Relaxed structures from a DFT study of these cases:
- the etch reaction 1/2 La2O3(s) + 3 HCl(g) + 2 PMe3(g) → LaCl3(PMe3)2(g) + 1.5 H2O(g) of bulk La2O3 (P-3m1)
- the reaction LaCl3(PMe3)* + PMe3(g) → LaCl3(PMe3)2* at a top La atom (originally bonded to 6 O) on bare hexagonal La2O3(0001)
- a top La atom (originally bonded to 6 O) carrying 3 Cl and 1 PMe3 (the surface has 3 H on its O atoms) on bare hexagonal La2O3(0001)
- a top La atom (originally bonded to 6 O) carrying 3 Cl and 2 PMe3 (the surface has 3 H on its O atoms) on bare hexagonal La2O3(0001)
- the reaction La* + 3 HCl(g) + 2 PMe3(g) → La vacancy holding 3 H + LaCl3(PMe3)2(g) at a top La atom (originally bonded to 6 O) on bare hexagonal La2O3(0001)
- the reaction LaCl3(PMe3)2* + 3 H* (on O) → La vacancy holding 3 H + LaCl3(PMe3)2(g) at a top La atom (originally bonded to 6 O) on bare hexagonal La2O3(0001)

They can include metastable forms and reference structures, such as a clean host or a free molecule. Learned potentials proposed many of the starting structures, and made any amorphous part.

A slab (C3Cl3H12La36O54P), relaxed in r2SCAN+rVV10 with the first 45 atoms held:
109
Lattice="11.7859 0 0 -5.893 10.2069 0 0 0 30" pbc="T T F"
O 1.963 1.134 6
O 5.891 1.134 6
O 9.82 1.134 6
O -0.001 4.536 6
O 3.927 4.536 6
O 7.856 4.536 6
O -1.966 7.938 6
O 1.963 7.938 6
O 5.891 7.938 6
La -0.001 2.267 6.603
La 3.928 2.267 6.603
La 7.856 2.267 6.603
La -1.965 5.67 6.603
La 1.963 5.67 6.603
La 5.892 5.67 6.603
La -3.93 9.072 6.603
La -0.001 9.072 6.603
La 3.928 9.072 6.603
O 3.926 0 8.106
O 7.855 0 8.106
O 11.784 0 8.106
O 1.962 3.402 8.106
O 5.891 3.402 8.106
O 9.819 3.402 8.106
O -0.002 6.805 8.106
O 3.926 6.805 8.106
O 7.855 6.805 8.106
La 1.96 1.131 9.585
La 5.888 1.131 9.585
La 9.817 1.131 9.585
La -0.005 4.533 9.585
La 3.924 4.533 9.585
La 7.853 4.533 9.585
La -1.969 7.936 9.585
La 1.96 7.936 9.585
La 5.888 7.936 9.585
O -0.004 2.265 10.241
O 3.924 2.265 10.241
O 7.853 2.265 10.241
O -1.968 5.668 10.241
O 1.96 5.668 10.241
O 5.889 5.668 10.241
O -3.933 9.07 10.241
O -0.004 9.07 10.241
O 3.924 9.07 10.241
O 1.956 1.103 11.962
O 9.811 1.061 12.015
O 3.894 4.512 12.012
O 5.855 7.977 11.992
O 5.862 1.135 12.054
O 0.038 4.602 12.143
O 7.902 4.559 12.086
O -1.928 7.941 12.165
O 1.939 7.938 12.253
La -1.954 5.651 12.647
La 5.87 5.689 12.645
La 0.013 2.225 12.735
La 3.84 2.255 12.684
La 7.885 2.261 12.664
La -3.995 9.103 12.727
La 2.059 5.615 12.835
La 3.991 9.073 12.797
La -0.019 9.155 12.755
O 0.034 0.02 14.043
O 2.024 3.235 14.099
O 3.762 0.129 14.231
O 9.839 3.158 14.177
O 4.301 6.508 14.201
O 5.947 3.556 14.348
O 7.493 6.815 14.276
O 7.762 0.86 14.51
O -1.729 5.875 15.028
O 0.078 8.746 15.166
La 7.956 4.627 15.299
O 1.722 5.797 15.47
La 5.692 1.067 15.682
La 9.791 1.195 15.747
La 3.915 4.582 15.679
La 5.781 7.86 15.736
O 3.745 9.035 15.696
La 2.037 1.101 15.816
La -2.097 8.081 15.834
La -0.161 4.389 15.868
O 0.087 2.154 16.338
O 3.901 2.459 16.311
O -4.167 9.032 16.299
La 1.841 7.941 16.427
O 6.297 5.508 16.703
O 9.308 3.518 16.918
O -1.521 9.951 17.242
H 6.04 5.543 17.63
Cl 7.678 0.794 17.777
H 9.157 3.467 17.866
Cl -0.622 6.506 17.893
Cl 3.897 6.483 17.991
H -1.63 10.191 18.165
P 1.609 8.256 19.701
H -0.747 8.649 20.05
H 0.163 10.173 20.006
H 3.078 10.13 20.169
H 3.923 8.581 20.326
H 0.66 6.139 20.401
C 0.162 9.15 20.384
H 2.428 6.11 20.473
C 2.995 9.11 20.545
C 1.543 6.71 20.685
H 0.182 9.169 21.477
H 2.848 9.136 21.628
H 1.503 6.93 21.755

A slab (C3Cl3H12La36O54P), relaxed in r2SCAN+rVV10 with the first 45 atoms held:
109
Lattice="11.7859 0 0 -5.893 10.2069 0 0 0 30" pbc="T T F"
O 1.963 1.134 6
O 5.891 1.134 6
O 9.82 1.134 6
O -0.001 4.536 6
O 3.927 4.536 6
O 7.856 4.536 6
O -1.966 7.938 6
O 1.963 7.938 6
O 5.891 7.938 6
La -0.001 2.267 6.603
La 3.928 2.267 6.603
La 7.856 2.267 6.603
La -1.965 5.67 6.603
La 1.963 5.67 6.603
La 5.892 5.67 6.603
La -3.93 9.072 6.603
La -0.001 9.072 6.603
La 3.928 9.072 6.603
O 3.926 0 8.106
O 7.855 0 8.106
O 11.784 0 8.106
O 1.962 3.402 8.106
O 5.891 3.402 8.106
O 9.819 3.402 8.106
O -0.002 6.805 8.106
O 3.926 6.805 8.106
O 7.855 6.805 8.106
La 1.96 1.131 9.585
La 5.888 1.131 9.585
La 9.817 1.131 9.585
La -0.005 4.533 9.585
La 3.924 4.533 9.585
La 7.853 4.533 9.585
La -1.969 7.936 9.585
La 1.96 7.936 9.585
La 5.888 7.936 9.585
O -0.004 2.265 10.241
O 3.924 2.265 10.241
O 7.853 2.265 10.241
O -1.968 5.668 10.241
O 1.96 5.668 10.241
O 5.889 5.668 10.241
O -3.933 9.07 10.241
O -0.004 9.07 10.241
O 3.924 9.07 10.241
O 9.822 1.061 11.937
O 1.946 1.103 11.989
O 7.881 4.566 12.027
O 5.867 7.955 11.986
O 0.028 4.632 12.126
O -1.929 7.915 12.109
O 5.849 1.177 12.173
O 3.916 4.478 12.169
O 1.92 7.899 12.184
La -0.046 2.227 12.723
La 3.807 2.192 12.732
La 7.963 2.273 12.7
La -1.998 5.647 12.705
La 5.918 5.741 12.672
La -3.96 9.075 12.724
La -0.024 9.136 12.69
La 3.942 9.099 12.736
La 2.028 5.652 12.802
O 11.645 0.013 14.149
O -2.154 10.183 14.149
O 9.917 3.09 14.223
O 4.237 6.695 14.207
O 7.641 6.851 14.155
O 8.038 0.359 14.264
O 1.384 3.049 14.445
O 6.716 3.251 14.568
O -1.604 5.884 15.109
O 0.103 8.79 15.087
O 4.078 2.602 15.212
O 1.762 5.831 15.302
La 5.866 1.104 15.418
La 7.99 4.757 15.627
La 9.799 1.108 15.728
La 5.882 7.948 15.683
La 3.984 4.793 15.819
La -2.002 8.146 15.805
La 2.189 1.178 15.864
La -0.029 4.333 15.872
La 1.943 7.986 16.124
O 3.918 9.05 16.226
O -4.028 9.078 16.258
O 6.025 5.663 16.457
O 0.044 1.78 16.891
O 4.275 0.223 17.039
O 9.485 3.466 17.039
Cl 7.557 0.658 17.712
H 0.117 1.999 17.825
Cl 2.265 3.593 17.87
Cl -0.23 6.888 17.879
H 4.509 0.215 17.972
H 9.391 3.327 17.986
H 5.227 8.905 18.444
H 6.355 7.516 18.511
P 4.033 6.789 18.674
C 5.437 7.946 18.922
H 5.451 4.898 19.164
H 2.478 8.523 19.396
C 4.623 5.382 19.685
H 3.822 4.657 19.817
H 1.906 6.911 19.84
C 2.789 7.549 19.785
H 5.602 8.115 19.989
H 4.969 5.734 20.66
H 3.201 7.695 20.787

A slab (C3Cl3H12La36O54P), relaxed in r2SCAN+rVV10 with the first 45 atoms held:
109
Lattice="11.7859 0 0 -5.893 10.2069 0 0 0 30" pbc="T T F"
O 1.963 1.134 6
O 5.891 1.134 6
O 9.82 1.134 6
O -0.001 4.536 6
O 3.927 4.536 6
O 7.856 4.536 6
O -1.966 7.938 6
O 1.963 7.938 6
O 5.891 7.938 6
La -0.001 2.267 6.603
La 3.928 2.267 6.603
La 7.856 2.267 6.603
La -1.965 5.67 6.603
La 1.963 5.67 6.603
La 5.892 5.67 6.603
La -3.93 9.072 6.603
La -0.001 9.072 6.603
La 3.928 9.072 6.603
O 3.926 0 8.106
O 7.855 0 8.106
O 11.784 0 8.106
O 1.962 3.402 8.106
O 5.891 3.402 8.106
O 9.819 3.402 8.106
O -0.002 6.805 8.106
O 3.926 6.805 8.106
O 7.855 6.805 8.106
La 1.96 1.131 9.585
La 5.888 1.131 9.585
La 9.817 1.131 9.585
La -0.005 4.533 9.585
La 3.924 4.533 9.585
La 7.853 4.533 9.585
La -1.969 7.936 9.585
La 1.96 7.936 9.585
La 5.888 7.936 9.585
O -0.004 2.265 10.241
O 3.924 2.265 10.241
O 7.853 2.265 10.241
O -1.968 5.668 10.241
O 1.96 5.668 10.241
O 5.889 5.668 10.241
O -3.933 9.07 10.241
O -0.004 9.07 10.241
O 3.924 9.07 10.241
O 1.939 1.144 11.967
O 5.889 1.093 11.978
O 9.853 1.099 12.035
O -0.029 4.504 12.01
O -1.876 7.955 12.02
O 3.92 4.543 12.065
O 1.955 7.947 12.087
O 7.829 4.571 12.207
O 5.811 7.949 12.253
La 3.908 2.217 12.693
La 7.854 2.21 12.664
La 0.008 2.253 12.71
La 1.924 5.631 12.723
La -1.942 5.704 12.681
La 5.838 5.673 12.664
La -3.874 9.111 12.72
La 0.036 9.123 12.74
La 3.823 9.132 12.841
O 7.889 0.305 14.036
O -1.867 3.348 14.243
O 0.285 0.102 14.254
O 3.781 0.201 14.265
O 5.647 2.975 14.283
O 2.07 3.3 14.343
O -0.056 6.343 14.263
O -3.566 7.139 14.252
O 3.149 6.438 14.594
H 0.121 7.243 14.687
O 5.913 5.711 15.03
O 0.16 8.678 15.329
La 7.876 4.464 15.371
La 6.017 0.996 15.627
La 3.975 4.478 15.6
La 6.053 7.977 15.647
O 3.992 9.007 15.671
La 1.896 1.105 15.753
La 9.727 1.14 15.792
La -2.059 7.849 15.937
La -0.19 4.425 15.989
O 7.811 2.38 16.112
O -2.191 5.514 16.28
La 2.169 7.726 16.385
O -0.095 2.205 16.481
O -3.928 9.092 16.537
O 4.04 2.134 16.811
O 2.017 5.143 16.945
H 4.068 2.199 17.772
Cl 4.988 6.268 17.798
Cl 7.753 0.019 17.869
H 2.003 5.248 17.904
Cl -0.241 6.906 18.055
P 2.612 7.559 19.718
H 4.999 7.939 20.007
H 3.544 5.34 20.093
H 4.068 9.443 20.12
H 1.78 5.366 20.339
C 4.095 8.391 20.41
C 2.714 5.906 20.517
H 1.214 9.377 20.498
H 0.365 7.831 20.592
C 1.319 8.327 20.767
H 4.111 8.327 21.501
H 2.857 5.99 21.598
H 1.584 8.249 21.824

A slab (C3Cl3H12La36O54P), relaxed in r2SCAN+rVV10 with the first 45 atoms held:
109
Lattice="11.7859 0 0 -5.893 10.2069 0 0 0 30" pbc="T T F"
O 1.963 1.134 6
O 5.891 1.134 6
O 9.82 1.134 6
O -0.001 4.536 6
O 3.927 4.536 6
O 7.856 4.536 6
O -1.966 7.938 6
O 1.963 7.938 6
O 5.891 7.938 6
La -0.001 2.267 6.603
La 3.928 2.267 6.603
La 7.856 2.267 6.603
La -1.965 5.67 6.603
La 1.963 5.67 6.603
La 5.892 5.67 6.603
La -3.93 9.072 6.603
La -0.001 9.072 6.603
La 3.928 9.072 6.603
O 3.926 0 8.106
O 7.855 0 8.106
O 11.784 0 8.106
O 1.962 3.402 8.106
O 5.891 3.402 8.106
O 9.819 3.402 8.106
O -0.002 6.805 8.106
O 3.926 6.805 8.106
O 7.855 6.805 8.106
La 1.96 1.131 9.585
La 5.888 1.131 9.585
La 9.817 1.131 9.585
La -0.005 4.533 9.585
La 3.924 4.533 9.585
La 7.853 4.533 9.585
La -1.969 7.936 9.585
La 1.96 7.936 9.585
La 5.888 7.936 9.585
O -0.004 2.265 10.241
O 3.924 2.265 10.241
O 7.853 2.265 10.241
O -1.968 5.668 10.241
O 1.96 5.668 10.241
O 5.889 5.668 10.241
O -3.933 9.07 10.241
O -0.004 9.07 10.241
O 3.924 9.07 10.241
O 1.923 1.116 12.021
O 0.048 4.521 11.961
O 3.872 4.52 11.989
O 1.922 7.945 12.024
O -1.931 8.02 11.989
O 5.893 1.1 12.071
O 9.836 1.121 12.066
O 5.934 7.932 12.077
O 7.786 4.505 12.405
La 7.869 2.189 12.706
La -0.007 2.297 12.675
La 3.877 2.258 12.693
La -1.893 5.711 12.663
La 1.959 5.71 12.727
La 5.736 5.69 12.729
La 0.012 9.049 12.734
La -3.907 9.076 12.689
La 3.919 8.98 12.758
O 8.011 0.029 13.939
O 3.899 6.706 13.918
O -1.66 3.573 14.216
O -0.34 6.565 14.201
O 0.109 0.047 14.313
O 1.949 3.411 14.326
O -3.509 7.015 14.276
O 3.821 0.158 14.369
O 5.291 3.161 14.383
H 1.635 9.74 14.656
La 7.971 4.656 15.305
O 7.823 2.391 15.382
O 6.013 5.71 15.45
O 0.367 9.173 15.542
La 1.864 1.108 15.717
La 0.062 4.541 15.683
La 3.895 4.725 15.695
La -1.869 8.055 15.667
La 9.847 1.192 15.757
La 5.828 1.283 15.75
La 5.946 8.028 15.774
O 3.896 9.109 16.057
O 1.918 5.81 16.246
O -0.024 2.258 16.433
O -3.911 9.112 16.416
O -2.086 5.545 16.669
O 3.862 2.383 16.899
La 2.018 8.017 16.903
H -1.906 5.847 17.57
H 3.8 2.397 17.86
Cl 7.779 0.75 17.98
Cl 4.558 6.553 18.008
Cl -0.623 7.642 18.295
P 2.341 8.204 20.076
H 4.746 8.416 20.267
H 3.945 9.997 20.292
H 3.15 5.976 20.557
C 3.896 8.972 20.663
H 1.071 10.166 20.684
H 1.399 6.097 20.797
H 0.117 8.693 20.891
C 2.353 6.601 20.96
C 1.1 9.137 21.043
H 3.948 8.985 21.754
H 2.504 6.736 22.034
H 1.347 9.13 22.108

A slab (C3Cl3H12La36O54P), relaxed in r2SCAN+rVV10 with the first 45 atoms held:
109
Lattice="11.7859 0 0 -5.893 10.2069 0 0 0 30" pbc="T T F"
O 1.963 1.134 6
O 5.891 1.134 6
O 9.82 1.134 6
O -0.001 4.536 6
O 3.927 4.536 6
O 7.856 4.536 6
O -1.966 7.938 6
O 1.963 7.938 6
O 5.891 7.938 6
La -0.001 2.267 6.603
La 3.928 2.267 6.603
La 7.856 2.267 6.603
La -1.965 5.67 6.603
La 1.963 5.67 6.603
La 5.892 5.67 6.603
La -3.93 9.072 6.603
La -0.001 9.072 6.603
La 3.928 9.072 6.603
O 3.926 0 8.106
O 7.855 0 8.106
O 11.784 0 8.106
O 1.962 3.402 8.106
O 5.891 3.402 8.106
O 9.819 3.402 8.106
O -0.002 6.805 8.106
O 3.926 6.805 8.106
O 7.855 6.805 8.106
La 1.96 1.131 9.585
La 5.888 1.131 9.585
La 9.817 1.131 9.585
La -0.005 4.533 9.585
La 3.924 4.533 9.585
La 7.853 4.533 9.585
La -1.969 7.936 9.585
La 1.96 7.936 9.585
La 5.888 7.936 9.585
O -0.004 2.265 10.241
O 3.924 2.265 10.241
O 7.853 2.265 10.241
O -1.968 5.668 10.241
O 1.96 5.668 10.241
O 5.889 5.668 10.241
O -3.933 9.07 10.241
O -0.004 9.07 10.241
O 3.924 9.07 10.241
O 1.939 1.119 11.97
O 5.891 1.09 12.002
O 9.818 1.071 12.013
O 3.89 4.556 12.004
O 5.836 7.968 12.017
O 0.031 4.593 12.148
O 7.89 4.554 12.064
O -1.901 7.937 12.148
O 1.945 7.927 12.404
La -0.005 2.235 12.696
La 3.908 2.255 12.655
La 7.856 2.268 12.661
La -1.988 5.657 12.663
La 5.894 5.668 12.661
La -3.959 9.085 12.698
La 2.032 5.573 12.85
La 3.994 9.113 12.811
La -0.05 9.18 12.85
O 0.051 0.036 14.038
O 3.875 0.154 14.106
O 2.068 3.276 14.11
O 9.773 3.159 14.199
O 5.825 3.357 14.16
O 7.624 6.879 14.199
O 7.758 0.824 14.486
O 4.601 6.297 14.494
O -1.625 5.864 15.007
La 7.944 4.584 15.405
O 1.778 5.792 15.489
O 0.011 8.85 15.491
La 1.955 1.128 15.565
O 3.81 9 15.602
La 5.782 1.21 15.713
La 9.798 1.186 15.737
La 3.938 4.399 15.715
La 5.928 7.884 15.741
La -0.126 4.39 15.912
La -2.152 7.898 15.915
O 0.056 2.158 16.294
O -3.995 9.172 16.285
O 3.801 2.19 16.38
La 1.93 7.918 16.422
O 6.248 3.606 16.787
O 9.392 3.493 16.942
O 7.724 6.384 16.945
H 6.293 3.632 17.748
Cl 7.74 0.595 17.818
Cl 4.384 6.4 17.821
H 9.196 3.472 17.883
H 7.611 6.221 17.886
Cl -0.519 6.501 17.971
P 2.022 7.973 19.692
H 4.382 8.312 20.119
H 3.495 9.847 20.116
H 2.925 5.794 20.249
H 0.583 9.844 20.241
H 1.154 5.801 20.313
H -0.293 8.305 20.312
C 3.468 8.809 20.448
C 2.053 6.364 20.568
C 0.642 8.805 20.565
H 3.418 8.781 21.539
H 0.785 8.772 21.648
H 2.091 6.505 21.651

A slab (C3Cl3H12La36O54P), relaxed in r2SCAN+rVV10 with the first 45 atoms held:
109
Lattice="11.7859 0 0 -5.893 10.2069 0 0 0 30" pbc="T T F"
O 1.963 1.134 6
O 5.891 1.134 6
O 9.82 1.134 6
O -0.001 4.536 6
O 3.927 4.536 6
O 7.856 4.536 6
O -1.966 7.938 6
O 1.963 7.938 6
O 5.891 7.938 6
La -0.001 2.267 6.603
La 3.928 2.267 6.603
La 7.856 2.267 6.603
La -1.965 5.67 6.603
La 1.963 5.67 6.603
La 5.892 5.67 6.603
La -3.93 9.072 6.603
La -0.001 9.072 6.603
La 3.928 9.072 6.603
O 3.926 0 8.106
O 7.855 0 8.106
O 11.784 0 8.106
O 1.962 3.402 8.106
O 5.891 3.402 8.106
O 9.819 3.402 8.106
O -0.002 6.805 8.106
O 3.926 6.805 8.106
O 7.855 6.805 8.106
La 1.96 1.131 9.585
La 5.888 1.131 9.585
La 9.817 1.131 9.585
La -0.005 4.533 9.585
La 3.924 4.533 9.585
La 7.853 4.533 9.585
La -1.969 7.936 9.585
La 1.96 7.936 9.585
La 5.888 7.936 9.585
O -0.004 2.265 10.241
O 3.924 2.265 10.241
O 7.853 2.265 10.241
O -1.968 5.668 10.241
O 1.96 5.668 10.241
O 5.889 5.668 10.241
O -3.933 9.07 10.241
O -0.004 9.07 10.241
O 3.924 9.07 10.241
O 9.794 1.044 11.977
O 1.988 1.106 11.979
O 5.886 1.147 11.963
O 7.9 4.543 12.125
O -0.043 4.615 12.146
O 3.911 4.607 12.139
O 5.838 7.922 12.09
O -1.931 7.981 12.052
O 1.987 7.898 12.25
La -0.005 2.224 12.666
La 7.858 2.221 12.704
La 3.918 2.262 12.674
La 5.958 5.649 12.699
La -2.023 5.762 12.722
La -3.94 9.072 12.714
La 3.958 9.113 12.746
La 1.93 5.573 12.805
La -0.024 9.166 12.769
O 0.051 0.105 14.121
O 1.78 3.202 14.12
O -3.927 7.016 14.138
O 4.046 0.282 14.192
O 9.86 2.904 14.214
O 5.992 3.149 14.197
O 7.711 0.562 14.545
O -0.013 8.04 14.849
O 5.491 5.818 15.012
O -1.782 5.583 15.128
O 2.051 5.789 15.3
O 3.849 8.734 15.266
La 7.827 4.564 15.529
La 9.903 1.042 15.641
La 1.971 1.11 15.6
La 5.714 1.307 15.686
La -0.086 4.207 15.759
La 6.054 7.899 15.786
La 3.951 4.5 15.988
La -2.053 7.741 16.01
La 1.856 7.92 16.118
O -3.867 9.133 16.251
O 3.739 2.314 16.376
O 0.065 2.054 16.466
O 9.309 3.235 16.904
O 6.233 3.495 16.997
O 7.788 6.375 17.076
Cl -0.341 9.525 17.794
H 9.436 3.347 17.85
Cl -0.053 6.148 17.896
Cl 4.212 6.717 17.915
H 6.264 3.442 17.956
H 7.62 6.254 18.014
H 10.96 1.255 18.7
P 8.808 0.07 18.774
H 8.009 2.373 18.869
H 5.252 9.756 19.125
C 10.532 0.44 19.291
H 6.816 1.221 19.488
C 7.876 1.482 19.482
H 3.072 8.095 19.833
H 1.41 8.708 19.844
C 2.456 8.98 19.982
H 10.581 0.697 20.353
H 8.201 1.684 20.505
H 2.601 9.359 20.996

A slab (C3Cl3H12La36O54P), relaxed in r2SCAN+rVV10 with the first 45 atoms held:
109
Lattice="11.7859 0 0 -5.893 10.2069 0 0 0 30" pbc="T T F"
O 1.963 1.134 6
O 5.891 1.134 6
O 9.82 1.134 6
O -0.001 4.536 6
O 3.927 4.536 6
O 7.856 4.536 6
O -1.966 7.938 6
O 1.963 7.938 6
O 5.891 7.938 6
La -0.001 2.267 6.603
La 3.928 2.267 6.603
La 7.856 2.267 6.603
La -1.965 5.67 6.603
La 1.963 5.67 6.603
La 5.892 5.67 6.603
La -3.93 9.072 6.603
La -0.001 9.072 6.603
La 3.928 9.072 6.603
O 3.926 0 8.106
O 7.855 0 8.106
O 11.784 0 8.106
O 1.962 3.402 8.106
O 5.891 3.402 8.106
O 9.819 3.402 8.106
O -0.002 6.805 8.106
O 3.926 6.805 8.106
O 7.855 6.805 8.106
La 1.96 1.131 9.585
La 5.888 1.131 9.585
La 9.817 1.131 9.585
La -0.005 4.533 9.585
La 3.924 4.533 9.585
La 7.853 4.533 9.585
La -1.969 7.936 9.585
La 1.96 7.936 9.585
La 5.888 7.936 9.585
O -0.004 2.265 10.241
O 3.924 2.265 10.241
O 7.853 2.265 10.241
O -1.968 5.668 10.241
O 1.96 5.668 10.241
O 5.889 5.668 10.241
O -3.933 9.07 10.241
O -0.004 9.07 10.241
O 3.924 9.07 10.241
O 9.794 1.043 11.975
O 1.99 1.103 11.981
O 5.885 1.15 11.961
O 7.901 4.545 12.122
O -0.042 4.615 12.144
O 3.911 4.605 12.139
O 5.837 7.922 12.091
O -1.931 7.982 12.054
O 1.987 7.898 12.251
La -0.007 2.223 12.665
La 7.859 2.221 12.702
La 3.918 2.26 12.673
La 5.958 5.649 12.7
La -2.022 5.763 12.721
La -3.941 9.07 12.715
La 3.957 9.114 12.749
La 1.93 5.572 12.804
La -0.021 9.17 12.771
O 0.048 0.103 14.118
O 1.774 3.201 14.119
O -3.933 7.009 14.135
O 4.056 0.29 14.195
O 9.864 2.9 14.211
O 6.009 3.153 14.201
O 7.706 0.552 14.534
O -0.017 8.029 14.845
O 5.48 5.821 15.013
O -1.787 5.578 15.128
O 2.047 5.787 15.303
O 3.845 8.736 15.274
La 7.82 4.567 15.526
La 9.901 1.042 15.642
La 1.971 1.112 15.596
La 5.718 1.313 15.688
La -0.088 4.204 15.757
La 6.051 7.9 15.788
La 3.947 4.506 16.002
La -2.053 7.735 16.01
La 1.851 7.916 16.115
O -3.864 9.131 16.233
O 3.739 2.317 16.373
O 0.065 2.053 16.466
O 9.295 3.224 16.898
O 6.225 3.505 17.004
O 7.781 6.38 17.078
H 9.41 3.328 17.846
Cl -0.338 9.521 17.789
Cl -0.059 6.142 17.897
Cl 4.206 6.725 17.922
H 6.26 3.452 17.963
H 7.608 6.25 18.015
P 8.799 0.146 18.784
H 10.924 1.377 18.754
H 7.977 2.44 18.919
H 5.246 9.884 19.18
C 10.503 0.553 19.337
H 6.767 1.261 19.447
C 7.824 1.528 19.495
H 3.107 8.166 19.823
H 1.427 8.729 19.816
C 2.463 9.031 19.971
H 10.524 0.807 20.399
H 8.104 1.7 20.537
H 2.58 9.402 20.993

A slab (C6Cl3H21La36O54P2), relaxed in r2SCAN+rVV10 with the first 45 atoms held:
122
Lattice="11.7859 0 0 -5.893 10.2069 0 0 0 30" pbc="T T F"
O 1.963 1.134 6
O 5.891 1.134 6
O 9.82 1.134 6
O -0.001 4.536 6
O 3.927 4.536 6
O 7.856 4.536 6
O -1.966 7.938 6
O 1.963 7.938 6
O 5.891 7.938 6
La -0.001 2.267 6.603
La 3.928 2.267 6.603
La 7.856 2.267 6.603
La -1.965 5.67 6.603
La 1.963 5.67 6.603
La 5.892 5.67 6.603
La -3.93 9.072 6.603
La -0.001 9.072 6.603
La 3.928 9.072 6.603
O 3.926 0 8.106
O 7.855 0 8.106
O 11.784 0 8.106
O 1.962 3.402 8.106
O 5.891 3.402 8.106
O 9.819 3.402 8.106
O -0.002 6.805 8.106
O 3.926 6.805 8.106
O 7.855 6.805 8.106
La 1.96 1.131 9.585
La 5.888 1.131 9.585
La 9.817 1.131 9.585
La -0.005 4.533 9.585
La 3.924 4.533 9.585
La 7.853 4.533 9.585
La -1.969 7.936 9.585
La 1.96 7.936 9.585
La 5.888 7.936 9.585
O -0.004 2.265 10.241
O 3.924 2.265 10.241
O 7.853 2.265 10.241
O -1.968 5.668 10.241
O 1.96 5.668 10.241
O 5.889 5.668 10.241
O -3.933 9.07 10.241
O -0.004 9.07 10.241
O 3.924 9.07 10.241
O 5.884 1.095 12.034
O 0.059 4.534 11.979
O 3.884 4.504 11.992
O 1.912 7.947 12.011
O -1.934 7.999 11.987
O 1.907 1.101 12.053
O 9.8 1.167 12.082
O 5.964 7.922 12.066
O 7.847 4.519 12.237
La -1.91 5.691 12.638
La 7.808 2.234 12.729
La -0.025 2.297 12.683
La 3.889 2.258 12.679
La 2.015 5.716 12.718
La 5.773 5.651 12.742
La 3.932 8.998 12.726
La -3.91 9.061 12.691
La 0.004 9.077 12.689
O 3.964 6.775 13.859
O 7.967 0.015 14.008
O -0.13 6.629 14.14
O 5.535 3.177 14.153
O -1.659 3.723 14.246
O 3.854 0.055 14.34
O 1.92 3.376 14.313
O -3.419 6.915 14.293
O 5.799 10.181 14.298
H 0.326 7.286 14.726
H 1.655 9.612 14.679
La 8.007 4.65 15.422
O 6.013 5.664 15.421
O 7.885 2.392 15.457
O 0.389 8.874 15.536
La 5.803 1.258 15.698
La 0.092 4.43 15.735
La 3.913 4.566 15.715
La 5.802 7.988 15.731
La 9.809 1.072 15.794
La 1.942 1.151 15.757
La -1.997 8.127 15.755
O 1.921 5.789 16.189
O 3.81 9.032 16.265
O -0.029 2.211 16.442
O -4.005 9.1 16.36
O 3.899 2.32 16.466
O -1.969 5.63 16.706
La 1.985 7.906 17.183
H -1.79 5.994 17.586
Cl 7.593 0.69 17.971
Cl 4.622 6.417 17.996
Cl -0.832 7.968 18.433
H 0.446 3.649 18.524
H 5.52 9.484 18.884
H 10.312 0.671 18.98
H -0.807 4.81 19.039
C 0.141 4.344 19.313
H 3.113 3.898 19.358
C 4.833 10.033 19.532
P 1.428 5.626 19.618
P 3.469 8.923 20.071
H -0.025 3.742 20.212
C 2.777 4.521 20.19
H 11.285 0.209 20.39
H 3.631 5.112 20.517
H 8.007 0.612 20.734
H 5.093 7.219 20.663
H 2.441 3.875 21.005
H -0.122 6.838 21.018
C 0.802 6.292 21.209
C 4.416 7.856 21.232
C 2.609 10.012 21.273
H 1.525 6.991 21.629
H 3.74 7.215 21.799
H 1.844 9.441 21.801
H 0.617 5.494 21.933
H 4.992 8.462 21.935
H 9.199 0.223 22.004
